Relaxed structures: Pnma Ba3GeO(010) on P63mc ZnO(11-20)

1 cell of Ba3GeO(010) on 2 of ZnO(11-20), with [100] along [1-101]; the film is strained by +5.0% and −2.5% in the plane and −0.8% along its normal. The learned potential PET-MAD placed the film on the substrate, for up to three pairs of terminations. DFT then relaxed up to 6 Å on each side of the interface, with the rest of the substrate held and the rest of the film rigid, and the same atoms of each slab alone.

The interface (30 Ba, 10 Ge, 66 O and 56 Zn atoms), relaxed in r2SCAN+rVV10:
162
Lattice="5.2019 5.5981 0 -5.2019 5.5981 0 0 0 64" pbc="T T F"
O 0.642 4.628 7.59
O -1.96 6.578 7.588
O 3.242 6.578 7.588
O 0.642 10.227 7.59
Zn -0.137 0.711 7.833
Zn -2.737 4.895 7.836
Zn 2.465 4.895 7.836
Zn -0.137 6.309 7.833
O 0.631 1.843 9.209
Zn 0 3.692 9.157
O -1.97 3.761 9.208
O 3.232 3.761 9.208
O 0.631 7.442 9.209
Zn -2.601 7.509 9.158
Zn 2.601 7.509 9.158
Zn 0 9.29 9.157
Zn -0.009 0.916 10.839
Zn -2.609 4.683 10.841
O 0.618 4.651 10.807
Zn 2.592 4.683 10.841
O -1.984 6.548 10.806
Zn -0.009 6.514 10.839
O 3.218 6.548 10.806
O 0.618 10.249 10.807
O 0.627 1.866 12.428
O -1.973 3.732 12.428
Zn 0.002 3.732 12.428
O 3.228 3.732 12.428
Zn -2.599 7.464 12.428
O 0.627 7.464 12.428
Zn 2.603 7.464 12.428
Zn 0.002 9.33 12.428
Zn 0.002 0.933 14.044
Zn -2.599 4.665 14.044
O 0.627 4.665 14.044
Zn 2.603 4.665 14.044
O -1.974 6.531 14.044
Zn 0.002 6.531 14.044
O 3.228 6.531 14.044
O 0.627 10.263 14.044
O 0.627 1.866 15.661
O -1.973 3.732 15.661
Zn 0.002 3.732 15.661
O 3.228 3.732 15.661
Zn -2.599 7.464 15.661
O 0.627 7.464 15.661
Zn 2.603 7.464 15.661
Zn 0.002 9.33 15.661
Zn 0.002 0.933 17.277
Zn -2.599 4.665 17.277
O 0.627 4.665 17.277
Zn 2.603 4.665 17.277
O -1.974 6.531 17.277
Zn 0.002 6.531 17.277
O 3.228 6.531 17.277
O 0.627 10.263 17.277
O 0.627 1.866 18.893
O -1.973 3.732 18.893
Zn 0.002 3.732 18.893
O 3.228 3.732 18.893
Zn -2.599 7.464 18.893
O 0.627 7.464 18.893
Zn 2.603 7.464 18.893
Zn 0.002 9.33 18.893
Zn 0.002 0.933 20.509
Zn -2.599 4.665 20.509
O 0.627 4.665 20.509
Zn 2.603 4.665 20.509
O -1.974 6.531 20.509
Zn 0.002 6.531 20.509
O 3.228 6.531 20.509
O 0.627 10.263 20.509
O 0.627 1.866 22.125
O -1.973 3.732 22.125
Zn 0.002 3.732 22.125
O 3.228 3.732 22.125
Zn -2.599 7.464 22.125
O 0.627 7.464 22.125
Zn 2.603 7.464 22.125
Zn 0.002 9.33 22.125
Zn -0.027 0.93 23.71
Zn -2.598 4.656 23.741
O 0.631 4.67 23.735
Zn 2.605 4.673 23.735
O -1.978 6.526 23.741
Zn -0.004 6.532 23.719
O 0.625 10.269 23.737
O 3.204 6.545 23.778
Zn -0.028 3.709 25.271
Zn -2.636 7.469 25.313
Zn -0.037 9.289 25.265
O 0.59 1.839 25.361
O -2.003 3.745 25.399
O 3.193 3.746 25.399
O 0.593 7.43 25.381
Zn 2.573 7.465 25.407
Zn -0.075 0.843 26.902
Zn -0.061 6.381 26.909
O 0.608 4.546 27.01
Zn -2.705 4.687 27.008
Zn 2.59 4.713 27.009
O -2.037 6.548 26.972
O 0.521 10.188 26.992
O 3.166 6.591 27.1
Zn -0.442 3.269 28.022
Zn -0.245 8.839 28.108
Zn -2.732 7.622 28.424
O 0.591 1.782 28.6
O -2.115 3.804 28.639
O 0.496 7.216 28.622
O 3.203 3.801 28.727
Zn 2.439 7.576 28.789
Ba 0.982 5.102 30.158
Ba 4.967 5.56 30.272
O 2.838 6.715 30.466
Ba 2.697 8.051 32.63
Ba -1.955 7.385 32.921
Ge 0.109 4.779 33.261
Ge 0.303 10.274 33.349
Ba 0.289 1.788 35.153
Ba 2.659 4.921 35.218
O -2.293 7.635 35.5
O 2.909 7.609 35.579
Ba -1.97 4.798 35.924
Ba 0.277 8.006 35.952
Ge 0.431 5.011 38.194
Ba 3.179 7.111 38.194
Ba -2.789 7.932 38.195
Ge 0.453 10.51 38.193
Ba 0.276 8.014 40.44
Ba -1.967 4.799 40.465
O -2.326 7.597 40.85
O 2.876 7.601 40.85
Ba 2.524 4.807 41.234
Ba 0.273 1.589 41.263
Ge 0.128 4.589 43.507
Ba -1.864 7.263 43.504
Ba 2.576 8.095 43.505
Ge 0.096 10.286 43.504
Ba 0.274 1.59 45.748
Ba 2.527 4.803 45.776
O -2.326 7.595 46.159
O 2.877 7.602 46.161
Ba -1.97 4.798 46.544
Ba 0.277 8.006 46.572
Ge 0.431 5.011 48.814
Ba 3.179 7.111 48.814
Ba -2.789 7.932 48.816
Ge 0.453 10.51 48.813
Ba -1.967 4.799 51.086
Ba 0.276 8.014 51.06
O 2.821 7.625 51.472
O -2.27 7.49 51.563
Ba 0.223 1.662 51.935
Ba 2.525 4.882 51.882
Ge 0.142 4.471 54.054
Ba -1.726 7.157 54.078
Ge -0.083 10.396 54.092
Ba 2.391 8.321 54.355
Ba 0.189 1.701 56.268
Ba 2.549 4.912 56.283
O 3.116 7.141 56.415

The strained slab of Pnma Ba3GeO(010) alone (30 Ba, 10 Ge and 10 O atoms), relaxed in r2SCAN+rVV10:
50
Lattice="5.2019 5.5981 0 -5.2019 5.5981 0 0 0 40.32" pbc="T T F"
O 3.167 7.198 7.214
Ba 0.227 1.787 7.378
Ba 2.563 4.979 7.38
Ba 2.425 8.33 9.334
Ge 0.19 4.518 9.601
Ba -1.751 7.166 9.595
Ge -0.019 10.477 9.556
Ba 0.263 1.74 11.736
Ba 2.593 4.93 11.796
O -2.233 7.526 12.09
O 2.855 7.66 12.185
Ba -1.946 4.835 12.578
Ba 0.301 8.042 12.606
Ge 0.455 5.048 14.848
Ba 3.203 7.147 14.848
Ba -2.765 7.968 14.849
Ge 0.477 10.546 14.847
Ba -1.943 4.836 17.119
Ba 0.3 8.05 17.094
O -2.302 7.633 17.504
O 2.899 7.637 17.504
Ba 0.297 1.625 17.917
Ba 2.548 4.843 17.888
Ge 0.152 4.625 20.16
Ba -1.84 7.299 20.158
Ba 2.6 8.131 20.159
Ge 0.12 10.322 20.158
Ba 0.298 1.626 22.402
Ba 2.551 4.84 22.43
O -2.302 7.631 22.813
O 2.901 7.638 22.814
Ba -1.946 4.835 23.198
Ba 0.301 8.042 23.226
Ge 0.455 5.048 25.468
Ba 3.203 7.147 25.468
Ba -2.765 7.968 25.469
Ge 0.477 10.546 25.467
Ba -1.943 4.836 27.74
Ba 0.3 8.05 27.714
O 2.845 7.661 28.126
O -2.246 7.526 28.217
Ba 2.549 4.918 28.536
Ba 0.247 1.698 28.589
Ge 0.166 4.507 30.708
Ba -1.702 7.193 30.732
Ge -0.059 10.432 30.746
Ba 2.415 8.357 31.009
Ba 0.213 1.737 32.922
Ba 2.573 4.949 32.937
O 3.14 7.177 33.069
